Relaxed structures from a DFT study of N on O's site in amorphous In-Ga-Zn oxide (In:Ga:Zn = 3:2:1)

They can include metastable forms and reference structures, such as a clean host or a free molecule. Learned potentials proposed many of the starting structures, and made any amorphous part.

A periodic cell (Ga24In36NO101Zn12, charge +1), relaxed in r2SCAN:
174
Lattice="13.0718 0 0 0 13.0718 0 0 0 13.0718" pbc="T T T"
Ga 10.504 0.538 0.021
In 4.542 5.969 0.01
N 4.309 0.266 0.235
O 6.327 2.356 0.197
O 2.295 10.607 0.232
In 2.201 12.714 0.25
O 9.038 1.522 0.441
In 12.617 2.694 0.431
O 10.988 3.916 0.439
O 9.477 6.679 0.355
Ga 5.89 9.008 0.386
O 3.821 3.072 0.475
Ga 11.078 5.744 0.531
Zn 9.716 8.563 0.619
O 7.774 9.237 0.643
Zn 9.15 3.435 0.803
O 6.526 6.156 0.879
Ga 1.117 9.475 1.14
Ga 5.424 11.98 1.116
O 11.797 0.921 1.274
Ga 4.902 1.775 1.298
Ga 2.326 3.836 1.282
O 2.948 5.653 1.326
O 7.222 12.383 1.352
O 12.704 10.614 1.644
O 0.99 7.722 1.714
O 1.883 0.256 2.234
O 0.552 3.316 2.19
O 5.577 8.904 2.201
O 11.578 6.054 2.269
O 4.335 11.381 2.426
O 9.805 9.063 2.535
O 8.58 4.004 2.564
In 7.146 5.477 2.754
O 2.02 9.86 2.925
O 5.136 1.243 3.021
O 2.94 3.469 3.041
In 7.609 9.099 2.99
O 10.276 12.319 3.034
Zn 8.266 12.692 3.042
Ga 11.411 0.683 3.072
Ga 3.974 9.448 3.085
In 11.243 10.411 3.208
In 1.143 11.738 3.333
O 8.285 7.029 3.44
In 12.604 4.688 3.504
In 3.396 5.686 3.537
O 10.984 2.427 3.63
In 1.438 1.927 3.66
O 5.441 4.883 3.722
In 10.463 7.204 3.682
O 3.328 7.739 3.693
Ga 9.193 2.857 3.824
In 1.145 7.956 3.827
O 8.119 1.364 3.942
O 7.601 11.068 3.871
O 12.967 0.521 4.096
O 12.126 8.557 4.099
O 1.242 5.832 4.196
In 4.342 12.464 4.173
In 4.493 2.802 4.331
O 12.64 11.153 4.647
O 4.445 10.144 4.747
O 3.073 1.315 4.868
O 11.209 5.46 4.856
O 0.275 3.276 5.101
O 7.231 8.819 5.116
O 2.39 11.761 5.089
O 3.518 4.625 5.457
Zn 7.999 7.143 5.619
Ga 7.817 10.556 5.625
O 9.392 3.093 5.702
In 11.471 2.504 5.822
O 9.878 7.54 5.839
Zn 2.751 9.926 5.782
In 7.507 1.648 5.912
Zn 5.432 8.955 5.874
Zn 12.55 9.58 5.888
Ga 12.652 12.625 5.913
O 5.761 2.848 5.979
O 1.285 8.681 6.003
O 11.022 0.466 6.097
In 1.531 4.76 6.089
In 5.529 5.045 6.1
O 7.559 5.375 6.077
O 9.556 10.436 6.206
O 4.965 12.805 6.188
O 5.157 7.091 6.331
O 7.826 12.676 6.432
Ga 11.312 6.397 6.452
In 2.836 0.106 6.602
O 0.803 0.653 6.821
O 13.016 5.682 7.127
O 11.925 8.176 7.203
O 6.642 10.398 7.203
O 12.225 11.232 7.166
In 9.861 12.228 7.221
O 3.827 9.153 7.347
In 8.743 4.323 7.365
Ga 6.233 12.197 7.355
In 9.964 8.864 7.623
O 7.906 2.434 7.825
Ga 4.155 7.303 7.821
O 11.86 2.721 7.946
O 2.119 3.742 7.853
O 10.379 5.538 7.862
In 0.739 7.63 7.891
In 0.807 2.178 8.247
O 4.989 5.021 8.237
O 2.525 6.581 8.221
O 2.603 11.708 8.248
O 3.339 1.206 8.345
O 8.128 8.02 8.265
In 4.079 3.149 8.498
Ga 3.524 10.217 8.798
O 9.294 0.278 8.929
O 10.213 10.637 8.934
In 11.956 4.788 9.046
Ga 12.055 11.125 8.998
O 6.476 12.92 9.059
In 6.73 9.226 9.151
Ga 7.135 1.617 9.251
O 8.069 4.934 9.364
O 5.179 7.631 9.39
In 10.758 1.572 9.582
Zn 8.94 6.778 9.618
O 5.167 10.536 9.599
O 12.079 12.891 9.587
Ga 2.649 13.055 9.55
O 0.113 6.557 9.691
O 5.626 2.529 9.756
In 6.157 5.774 9.842
O 10.451 7.914 9.819
In 1.957 5.33 9.855
O 12.95 9.83 9.908
O 1.259 1.13 10.034
O 0.464 3.73 10.044
O 2.622 9.147 9.967
Zn 8.315 12.099 9.955
O 10.472 3.595 10.064
O 3.109 3.468 10.538
Zn 9.75 9.567 10.624
O 7.956 10.313 10.648
Ga 8.79 3.828 10.707
O 8.147 2.073 10.778
Zn 3.768 7.969 10.899
O 7.528 6.997 11.047
In 12.202 8.001 11.046
O 3.004 12.009 10.992
In 5.301 12.002 11.017
Ga 12.983 0.336 11.177
Ga 1.561 2.846 11.341
In 1.513 10.313 11.298
O 2.733 6.361 11.549
O 5.436 4.935 11.564
O 7.327 12.743 11.62
O 11.471 1.364 11.679
In 4.909 2.935 11.683
O 4.676 0.715 11.935
O 0.218 11.883 12.121
O 10.819 9.3 12.265
O 8.373 4.407 12.356
O 12.302 6.332 12.389
O 0.729 8.654 12.354
Ga 7.565 1.304 12.461
O 1.059 1.432 12.502
O 4.783 7.961 12.518
Ga 7.864 6.16 12.645
O 1.198 4.077 12.806
O 5.696 10.758 12.761
O 10.054 11.881 12.764
In 8.05 11.171 12.874
Zn 11.772 10.879 12.975
In 1.213 6.572 13.066

A periodic cell (Ga24In36NO101Zn12, charge +1), relaxed in HSE06:
174
Lattice="13.0718 0 0 0 13.0718 0 0 0 13.0718" pbc="T T T"
In 4.563 5.985 0.034
In 1.214 6.62 0.013
N 4.302 0.265 0.238
O 6.3 2.36 0.188
O 2.284 10.633 0.238
O 9.494 6.671 0.338
In 2.194 12.729 0.258
O 9.026 1.532 0.392
O 11.008 3.92 0.426
Ga 5.904 9.027 0.404
In 12.625 2.694 0.453
O 3.796 3.05 0.473
Ga 11.098 5.746 0.516
Zn 9.709 8.56 0.604
O 7.782 9.264 0.643
Zn 9.17 3.435 0.801
O 6.546 6.114 0.888
Ga 1.115 9.498 1.148
Ga 5.422 11.989 1.133
O 11.768 0.938 1.26
Ga 4.888 1.772 1.296
Ga 2.325 3.847 1.281
O 2.97 5.649 1.327
O 7.218 12.358 1.377
O 12.696 10.611 1.636
O 1.01 7.745 1.72
O 1.855 0.245 2.234
O 0.548 3.318 2.2
O 5.596 8.917 2.215
O 11.591 6.053 2.254
O 9.82 9.046 2.536
O 4.355 11.388 2.458
O 8.578 3.982 2.57
In 7.155 5.459 2.764
O 2.028 9.868 2.928
O 5.115 1.25 3.017
O 2.931 3.468 3.037
In 7.625 9.083 2.998
O 10.294 12.294 3.032
Ga 11.419 0.659 3.06
Ga 3.982 9.45 3.097
Zn 8.279 12.662 3.067
In 11.261 10.396 3.193
O 8.298 7.014 3.43
In 1.16 11.735 3.353
In 12.619 4.707 3.497
In 3.409 5.685 3.538
O 10.967 2.381 3.643
In 1.429 1.92 3.653
O 5.441 4.899 3.716
In 10.484 7.209 3.667
O 3.332 7.732 3.667
Ga 9.19 2.833 3.827
In 1.165 7.953 3.823
O 7.644 11.023 3.893
O 8.118 1.348 3.952
O 12.965 0.519 4.097
O 12.145 8.554 4.086
O 1.254 5.827 4.186
In 4.329 12.485 4.178
In 4.481 2.807 4.32
O 12.649 11.149 4.627
O 11.223 5.491 4.823
O 4.438 10.121 4.763
O 3.065 1.317 4.856
O 0.248 3.268 5.076
O 7.216 8.782 5.12
O 2.406 11.766 5.096
O 3.516 4.619 5.444
Zn 8.028 7.115 5.596
Ga 7.812 10.499 5.641
O 9.402 3.083 5.707
In 11.468 2.453 5.81
O 9.889 7.544 5.837
Zn 2.758 9.926 5.808
In 7.504 1.662 5.907
O 5.783 2.861 5.915
Zn 5.409 8.897 5.851
Zn 12.577 9.561 5.879
Ga 12.665 12.591 5.924
O 1.305 8.647 5.989
O 11.042 0.423 6.141
In 1.525 4.709 6.052
In 5.517 5.03 6.116
O 7.541 5.373 6.104
O 9.542 10.43 6.24
O 4.96 12.811 6.175
Ga 11.312 6.387 6.434
O 5.104 7.061 6.351
O 7.824 12.712 6.438
In 2.846 0.12 6.601
O 0.815 0.642 6.806
O 13.031 5.658 7.092
O 11.935 8.145 7.192
O 6.646 10.42 7.201
O 12.333 11.177 7.155
In 9.819 12.227 7.228
Ga 6.237 12.217 7.338
In 8.736 4.321 7.365
O 3.821 9.149 7.382
In 9.99 8.854 7.632
O 7.866 2.455 7.819
O 2.095 3.698 7.8
O 10.401 5.491 7.821
In 0.741 7.561 7.838
O 11.877 2.694 7.929
Ga 4.149 7.307 7.86
In 0.807 2.153 8.229
O 2.633 11.722 8.247
O 3.334 1.221 8.342
O 4.995 5.003 8.25
O 2.528 6.592 8.308
O 8.142 8.063 8.29
In 4.008 3.186 8.546
Ga 3.536 10.232 8.819
O 9.318 0.268 8.934
O 10.263 10.636 8.899
In 11.956 4.761 9.013
Ga 12.093 11.12 8.972
O 6.467 12.953 9.038
In 6.738 9.263 9.142
Ga 7.065 1.66 9.234
O 8.073 4.951 9.364
O 5.205 7.634 9.404
Ga 2.649 13.068 9.542
In 10.781 1.55 9.552
O 5.186 10.565 9.603
O 12.118 12.889 9.556
O 0.077 6.557 9.666
Zn 8.912 6.822 9.659
O 5.559 2.538 9.773
O 10.453 7.926 9.818
In 1.905 5.384 9.936
In 6.153 5.764 9.855
O 12.954 9.848 9.942
O 1.261 1.153 10.031
O 10.462 3.565 10.018
O 0.461 3.762 10.037
O 2.668 9.195 10.03
Zn 8.253 12.158 9.962
O 3.075 3.507 10.553
Zn 9.773 9.613 10.598
O 7.969 10.345 10.63
Ga 8.794 3.819 10.683
O 8.09 2.09 10.751
Zn 3.8 7.983 10.924
In 12.202 8.018 11.037
O 2.998 12.03 10.985
O 7.513 6.969 11.072
In 5.268 11.994 11.051
Ga 12.983 0.336 11.165
Ga 1.531 2.855 11.338
In 1.507 10.328 11.315
O 11.457 1.34 11.643
O 5.396 4.943 11.568
O 2.716 6.401 11.587
O 7.29 12.754 11.639
In 4.876 2.946 11.697
O 4.665 0.706 11.963
O 0.218 11.897 12.12
O 8.397 4.392 12.338
O 10.813 9.308 12.253
Ga 7.542 1.335 12.433
O 12.325 6.358 12.391
O 0.714 8.679 12.367
O 1.037 1.437 12.494
O 4.809 7.962 12.549
Ga 7.878 6.131 12.655
O 1.186 4.069 12.816
O 5.684 10.766 12.778
O 10.041 11.888 12.771
In 8.046 11.195 12.881
Zn 11.768 10.882 12.963
Ga 10.493 0.548 13.066

A periodic cell (Ga24In36NO101Zn12, net moment 1 μB), relaxed in r2SCAN:
174
Lattice="13.0718 0 0 0 13.0718 0 0 0 13.0718" pbc="T T T"
O 6.138 2.183 0.034
In 1.198 6.526 0
In 2.161 12.652 0.235
O 8.998 1.513 0.349
O 2.263 10.543 0.3
In 12.609 2.656 0.424
O 3.652 2.819 0.367
O 10.982 3.876 0.449
O 9.47 6.631 0.374
N 4.34 13.01 0.409
Ga 11.07 5.703 0.537
Ga 5.94 8.867 0.471
Zn 9.723 8.523 0.624
O 7.813 9.163 0.684
Zn 9.147 3.402 0.785
O 6.521 6.147 0.889
Ga 4.783 1.606 1.223
Ga 1.102 9.412 1.175
O 11.74 0.906 1.259
Ga 2.317 3.751 1.257
O 2.97 5.555 1.313
Ga 5.574 11.822 1.314
O 7.337 12.274 1.412
O 1.005 7.657 1.736
O 12.699 10.564 1.676
O 1.915 0.196 2.25
O 0.563 3.256 2.191
O 11.575 6.009 2.271
O 5.622 8.844 2.291
O 8.584 3.99 2.546
O 4.369 11.294 2.54
O 9.836 9.021 2.557
In 7.161 5.483 2.759
O 5.13 1.219 2.982
O 2.975 3.42 3.018
In 7.652 9.089 3.041
O 2.028 9.802 2.983
Ga 11.437 0.658 3.065
O 10.312 12.292 3.07
Zn 8.336 12.667 3.079
Ga 3.997 9.369 3.171
In 11.256 10.376 3.241
In 1.168 11.684 3.36
In 12.588 4.63 3.495
In 3.383 5.615 3.505
O 8.299 7.014 3.482
O 11.028 2.413 3.629
In 1.458 1.894 3.673
O 5.453 4.889 3.727
In 10.489 7.18 3.696
O 3.336 7.661 3.68
Ga 9.242 2.864 3.811
O 8.168 1.368 3.922
In 1.167 7.918 3.857
O 7.64 11.054 3.899
O 12.982 0.498 4.093
O 12.155 8.518 4.122
O 1.243 5.783 4.16
In 4.282 12.497 4.197
In 4.534 2.769 4.323
O 12.647 11.133 4.646
O 4.439 10.104 4.817
O 3.096 1.287 4.869
O 11.229 5.463 4.857
O 0.285 3.257 5.094
O 7.27 8.843 5.178
O 2.378 11.743 5.168
O 3.514 4.568 5.465
Zn 8.02 7.161 5.649
O 9.447 3.109 5.678
Ga 7.861 10.586 5.662
In 11.512 2.44 5.847
In 7.562 1.665 5.892
O 5.826 2.892 5.949
O 9.897 7.539 5.858
Zn 12.61 9.562 5.898
Zn 2.786 9.902 5.875
Ga 12.698 12.59 5.937
In 5.52 5.126 6.036
O 1.334 8.639 6.018
Zn 5.491 9.029 5.998
In 1.5 4.779 6.061
O 7.556 5.403 6.102
O 11.055 0.405 6.158
O 9.604 10.447 6.231
O 4.982 12.865 6.16
O 5.095 7.161 6.301
O 7.869 12.671 6.374
Ga 11.344 6.408 6.456
In 2.848 0.108 6.673
O 0.813 0.692 6.782
O 13.031 5.736 7.112
O 11.936 8.19 7.213
O 12.49 11.168 7.174
O 6.659 10.452 7.261
In 9.841 12.223 7.296
Ga 6.25 12.257 7.309
In 8.771 4.343 7.352
O 3.897 9.243 7.467
In 9.979 8.856 7.647
O 8.031 2.428 7.794
O 10.41 5.525 7.848
O 2.014 3.944 7.912
Ga 4.195 7.312 7.879
In 0.732 7.672 7.945
O 11.927 2.697 7.95
O 3.154 1.487 8.232
O 4.903 5.245 8.169
In 0.91 2.169 8.273
O 8.114 8.094 8.316
In 4.013 3.349 8.383
O 2.527 6.729 8.356
O 2.972 11.962 8.45
O 6.522 0.021 8.911
Ga 3.657 10.332 8.926
O 10.343 10.625 8.888
O 9.361 0.208 9.019
In 11.952 4.749 9.04
Ga 12.17 11.108 8.973
Ga 7.002 1.786 9.153
In 6.729 9.288 9.269
O 8.081 4.97 9.356
O 5.714 3.017 9.539
O 5.225 7.656 9.454
O 12.205 12.881 9.549
In 10.823 1.535 9.555
O 0.062 6.539 9.702
Zn 8.889 6.834 9.671
Ga 2.994 0.279 9.773
O 10.433 7.929 9.836
O 5.246 10.649 9.845
In 1.901 5.354 9.864
In 6.13 5.706 9.853
O 12.991 9.758 9.889
O 10.437 3.546 10.029
O 2.705 9.243 10.04
Zn 8.054 12.24 9.962
O 1.342 1.192 10.107
O 0.407 3.725 10.09
O 3.053 3.551 10.494
Zn 9.841 9.669 10.595
O 8.021 2.081 10.717
Ga 8.762 3.802 10.672
O 8.045 10.38 10.663
O 4.448 0.885 10.802
Zn 3.779 7.976 10.923
O 7.485 6.968 11.085
In 12.18 7.971 11.064
Ga 13.048 0.311 11.171
O 2.779 12.027 11.173
Ga 1.546 2.836 11.342
In 1.474 10.292 11.339
In 4.997 12.019 11.44
In 4.821 2.858 11.524
O 5.424 4.865 11.594
O 2.721 6.372 11.567
O 11.487 1.32 11.651
O 7.137 12.713 11.677
O 0.146 11.857 12.159
O 8.357 4.362 12.34
O 10.818 9.286 12.28
Ga 7.526 1.292 12.378
O 12.282 6.299 12.397
O 0.698 8.611 12.377
O 1.042 1.414 12.548
O 4.763 7.93 12.576
Ga 7.86 6.116 12.656
O 1.167 4.074 12.812
In 8.031 11.102 12.822
O 10.022 11.857 12.768
O 5.756 10.629 12.912
Ga 10.481 0.516 13.043
Zn 11.742 10.865 13.023
In 4.52 5.936 13.055

A periodic cell (Ga24In36NO101Zn12, net moment 1 μB), relaxed in HSE06:
174
Lattice="13.0718 0 0 0 13.0718 0 0 0 13.0718" pbc="T T T"
O 6.121 2.183 0.025
In 4.543 5.943 0.001
In 1.197 6.559 0.003
In 2.136 12.657 0.236
O 8.991 1.519 0.317
O 2.25 10.559 0.305
O 3.645 2.821 0.369
O 11 3.882 0.439
O 9.483 6.625 0.359
N 4.315 13.02 0.438
In 12.616 2.66 0.452
Ga 11.089 5.708 0.523
Ga 5.942 8.898 0.472
Zn 9.713 8.522 0.608
O 7.811 9.191 0.675
Zn 9.165 3.401 0.783
O 6.539 6.093 0.897
Ga 4.779 1.623 1.227
Ga 1.097 9.425 1.177
O 11.716 0.924 1.256
Ga 2.324 3.767 1.258
O 3.001 5.555 1.317
Ga 5.568 11.829 1.321
O 7.331 12.258 1.424
O 1.022 7.669 1.732
O 12.688 10.553 1.666
O 1.89 0.18 2.249
O 0.561 3.26 2.205
O 11.589 6.008 2.257
O 5.635 8.863 2.289
O 8.584 3.967 2.555
O 9.843 9.009 2.557
O 4.392 11.306 2.572
In 7.17 5.46 2.769
O 5.113 1.238 2.982
O 2.967 3.422 3.019
In 7.661 9.074 3.041
O 2.031 9.807 2.984
Ga 11.446 0.636 3.061
O 10.331 12.268 3.07
Zn 8.35 12.64 3.095
Ga 4.005 9.375 3.179
In 11.272 10.362 3.227
In 1.181 11.678 3.383
In 12.608 4.653 3.493
In 3.397 5.619 3.507
O 8.309 6.998 3.467
O 11.016 2.369 3.649
O 3.338 7.657 3.649
In 1.449 1.885 3.665
O 5.456 4.908 3.733
In 10.506 7.185 3.677
Ga 9.244 2.841 3.818
In 1.185 7.914 3.844
O 8.17 1.353 3.934
O 7.677 11.015 3.912
O 12.985 0.491 4.096
O 12.17 8.516 4.106
O 1.257 5.78 4.157
In 4.266 12.524 4.196
In 4.516 2.776 4.32
O 12.65 11.128 4.641
O 11.239 5.488 4.826
O 4.43 10.074 4.83
O 3.084 1.29 4.861
O 0.266 3.25 5.079
O 7.258 8.811 5.173
O 2.393 11.747 5.176
O 3.513 4.565 5.456
Zn 8.046 7.136 5.62
O 9.459 3.101 5.684
Ga 7.854 10.537 5.671
In 11.512 2.406 5.843
In 7.552 1.675 5.884
O 5.838 2.9 5.897
O 9.906 7.543 5.859
Zn 12.633 9.546 5.891
Zn 2.791 9.895 5.891
In 1.5 4.733 6.036
O 1.347 8.607 5.999
Zn 5.476 8.984 5.985
Ga 12.715 12.566 5.954
In 5.512 5.113 6.052
O 7.54 5.402 6.128
O 4.973 12.865 6.147
O 11.077 0.376 6.198
O 5.058 7.134 6.32
O 9.584 10.444 6.264
Ga 11.339 6.398 6.438
O 7.861 12.696 6.372
In 2.859 0.114 6.68
O 0.83 0.683 6.778
O 13.04 5.716 7.067
O 11.945 8.172 7.205
O 6.654 10.462 7.247
O 12.586 11.136 7.179
In 9.803 12.229 7.293
Ga 6.25 12.266 7.288
In 8.765 4.338 7.351
O 3.887 9.236 7.495
In 9.999 8.853 7.656
O 7.987 2.447 7.78
O 10.43 5.481 7.813
O 11.948 2.677 7.942
O 1.988 3.929 7.898
Ga 4.192 7.309 7.908
In 0.736 7.595 7.878
O 3.154 1.496 8.236
O 4.903 5.233 8.184
In 0.916 2.15 8.264
O 8.127 8.137 8.341
In 3.964 3.376 8.439
O 2.528 6.733 8.41
O 2.995 11.976 8.46
O 6.516 0.034 8.889
Ga 3.659 10.34 8.94
O 10.371 10.636 8.863
O 9.367 0.209 9.016
In 11.95 4.724 9.019
Ga 12.191 11.116 8.96
Ga 6.966 1.802 9.14
In 6.73 9.315 9.262
O 8.081 4.979 9.354
In 10.836 1.518 9.539
O 5.243 7.656 9.463
O 12.224 12.889 9.535
O 5.677 3.014 9.551
O 0.036 6.538 9.668
Zn 8.868 6.87 9.699
Ga 2.994 0.292 9.78
O 10.437 7.94 9.829
O 5.255 10.661 9.846
In 1.866 5.382 9.909
In 6.13 5.699 9.864
O 12.974 9.802 9.948
O 10.426 3.521 9.989
Zn 8.032 12.27 9.965
O 1.341 1.213 10.111
O 0.4 3.758 10.102
O 2.732 9.28 10.09
O 3.03 3.572 10.509
Zn 9.853 9.697 10.577
O 7.99 2.09 10.698
Ga 8.764 3.793 10.651
O 8.05 10.402 10.657
O 4.44 0.886 10.82
Zn 3.792 7.98 10.938
In 12.185 7.989 11.048
O 7.478 6.939 11.105
Ga 13.044 0.32 11.167
O 2.775 12.042 11.185
Ga 1.522 2.853 11.349
In 1.47 10.306 11.355
In 4.984 12.023 11.437
In 4.8 2.862 11.532
O 11.473 1.305 11.629
O 5.389 4.87 11.59
O 2.705 6.391 11.586
O 7.119 12.724 11.687
O 0.152 11.882 12.17
O 8.38 4.348 12.324
O 10.812 9.29 12.268
Ga 7.513 1.313 12.36
O 12.297 6.324 12.391
O 0.69 8.626 12.381
O 1.02 1.43 12.545
O 4.79 7.923 12.59
Ga 7.872 6.088 12.665
O 1.162 4.079 12.83
In 8.027 11.126 12.822
O 10.013 11.865 12.773
O 5.738 10.651 12.911
Ga 10.475 0.525 13.027
Zn 11.74 10.867 13.007

A periodic cell (Ga24In36NO101Zn12, charge -1), relaxed in r2SCAN:
174
Lattice="13.0718 0 0 0 13.0718 0 0 0 13.0718" pbc="T T T"
In 1.224 6.567 0.02
O 9.019 1.5 0.332
O 2.184 10.626 0.308
In 2.374 12.723 0.29
N 4.472 13.011 0.311
In 12.63 2.603 0.423
O 3.693 2.81 0.368
O 9.476 6.596 0.382
O 11.007 3.845 0.472
Ga 5.933 8.854 0.502
Ga 11.079 5.671 0.563
Zn 9.703 8.49 0.65
O 7.811 9.133 0.706
Zn 9.159 3.387 0.769
O 6.524 6.098 0.884
Ga 4.879 1.56 1.138
O 11.741 0.869 1.25
Ga 2.333 3.719 1.244
Ga 1.079 9.453 1.192
O 2.932 5.548 1.296
Ga 5.494 11.802 1.301
O 7.291 12.233 1.434
O 0.986 7.695 1.744
O 12.657 10.574 1.668
O 0.563 3.245 2.195
O 1.974 0.22 2.305
O 11.564 6.003 2.295
O 5.631 8.773 2.327
O 8.572 3.981 2.524
O 9.836 9.005 2.576
O 4.397 11.21 2.608
In 7.154 5.477 2.765
O 5.138 1.234 2.944
O 2.969 3.45 3.022
O 2.005 9.815 2.989
Ga 11.424 0.661 3.06
In 7.648 9.08 3.057
O 10.3 12.297 3.08
Zn 8.312 12.653 3.059
Ga 4.023 9.366 3.221
In 11.241 10.385 3.243
In 1.175 11.703 3.36
In 12.599 4.631 3.5
In 3.351 5.62 3.508
O 8.298 6.998 3.496
O 11.022 2.424 3.605
In 1.468 1.913 3.695
O 5.434 4.902 3.724
In 10.488 7.175 3.725
O 3.311 7.664 3.681
Ga 9.23 2.856 3.786
O 8.164 1.359 3.908
In 1.159 7.957 3.881
O 7.676 11.033 3.913
O 12.979 0.514 4.074
O 12.145 8.532 4.137
O 1.222 5.818 4.175
In 4.272 12.545 4.152
In 4.562 2.788 4.278
O 12.649 11.148 4.636
O 3.122 1.319 4.867
O 11.253 5.461 4.883
O 4.428 10.056 4.885
O 0.294 3.28 5.108
O 7.27 8.839 5.199
O 2.398 11.758 5.151
O 3.487 4.598 5.468
O 9.43 3.134 5.647
Zn 8.015 7.157 5.655
Ga 7.868 10.584 5.68
In 11.496 2.485 5.827
In 7.568 1.649 5.881
O 5.842 2.904 5.915
O 9.89 7.524 5.867
Zn 12.575 9.582 5.904
Zn 2.788 9.913 5.913
Ga 12.676 12.628 5.897
O 11.033 0.451 6.097
In 1.482 4.852 6.097
In 5.481 5.137 6.056
O 7.515 5.417 6.125
O 1.304 8.704 6.074
Zn 5.504 9.024 6.053
O 5.002 12.869 6.133
O 5.06 7.169 6.339
O 9.602 10.42 6.261
O 7.897 12.654 6.363
Ga 11.364 6.421 6.48
In 2.863 0.11 6.648
O 0.817 0.679 6.754
O 12.311 11.226 7.14
O 13.016 5.752 7.178
O 11.917 8.197 7.213
In 8.761 4.349 7.334
O 6.661 10.455 7.277
In 9.924 12.2 7.281
Ga 6.268 12.265 7.291
O 3.898 9.264 7.525
In 9.97 8.842 7.678
O 8.043 2.427 7.774
O 10.392 5.527 7.847
O 11.928 2.7 7.925
O 2.005 3.975 7.924
Ga 4.155 7.335 7.916
In 0.693 7.876 8.124
O 3.113 1.512 8.178
In 0.906 2.178 8.229
O 4.845 5.266 8.187
O 8.101 8.106 8.348
In 3.994 3.351 8.414
O 2.468 6.8 8.39
O 2.951 11.968 8.433
O 6.564 0.036 8.883
O 9.41 0.182 8.991
In 11.959 4.758 9.018
Ga 3.682 10.374 8.97
O 10.371 10.586 8.953
Ga 12.192 11.081 8.974
Ga 6.993 1.805 9.132
O 8.081 4.972 9.345
In 6.711 9.313 9.294
In 10.853 1.522 9.539
O 5.75 3.086 9.512
O 5.224 7.661 9.481
O 12.253 12.879 9.478
O 0.045 9.618 9.647
Ga 2.977 0.295 9.738
O 0.038 6.542 9.748
Zn 8.873 6.827 9.682
In 6.121 5.69 9.844
In 1.878 5.362 9.856
O 10.43 7.897 9.859
O 5.265 10.725 9.869
Zn 8.089 12.241 9.947
O 10.459 3.534 10.016
O 1.326 1.218 10.08
O 0.396 3.73 10.086
O 2.762 9.277 10.105
O 3.045 3.553 10.487
O 4.472 0.95 10.614
Ga 8.782 3.798 10.642
Zn 9.816 9.636 10.623
O 8.048 2.079 10.675
O 8.04 10.377 10.671
Zn 3.797 7.966 10.959
O 7.475 6.948 11.098
In 12.161 7.931 11.106
Ga 13.07 0.254 11.151
O 2.744 12.087 11.162
Ga 1.534 2.797 11.312
In 1.482 10.316 11.338
In 4.82 2.847 11.504
In 5.023 12.151 11.458
O 11.501 1.27 11.635
O 5.407 4.861 11.584
O 2.709 6.365 11.571
O 7.192 12.732 11.654
O 13.021 11.675 11.904
Ga 7.552 1.315 12.345
O 8.395 4.35 12.316
O 10.798 9.226 12.291
O 0.687 8.633 12.362
O 1.049 1.303 12.537
O 12.313 6.278 12.453
O 4.736 7.905 12.635
Ga 7.864 6.086 12.656
O 1.173 3.974 12.799
In 7.98 11.094 12.839
O 9.985 11.822 12.797
O 5.758 10.589 12.909
Ga 10.484 0.476 13.026
Zn 11.692 10.824 13.025
O 6.215 2.28 13.069
In 4.52 5.901 13.067
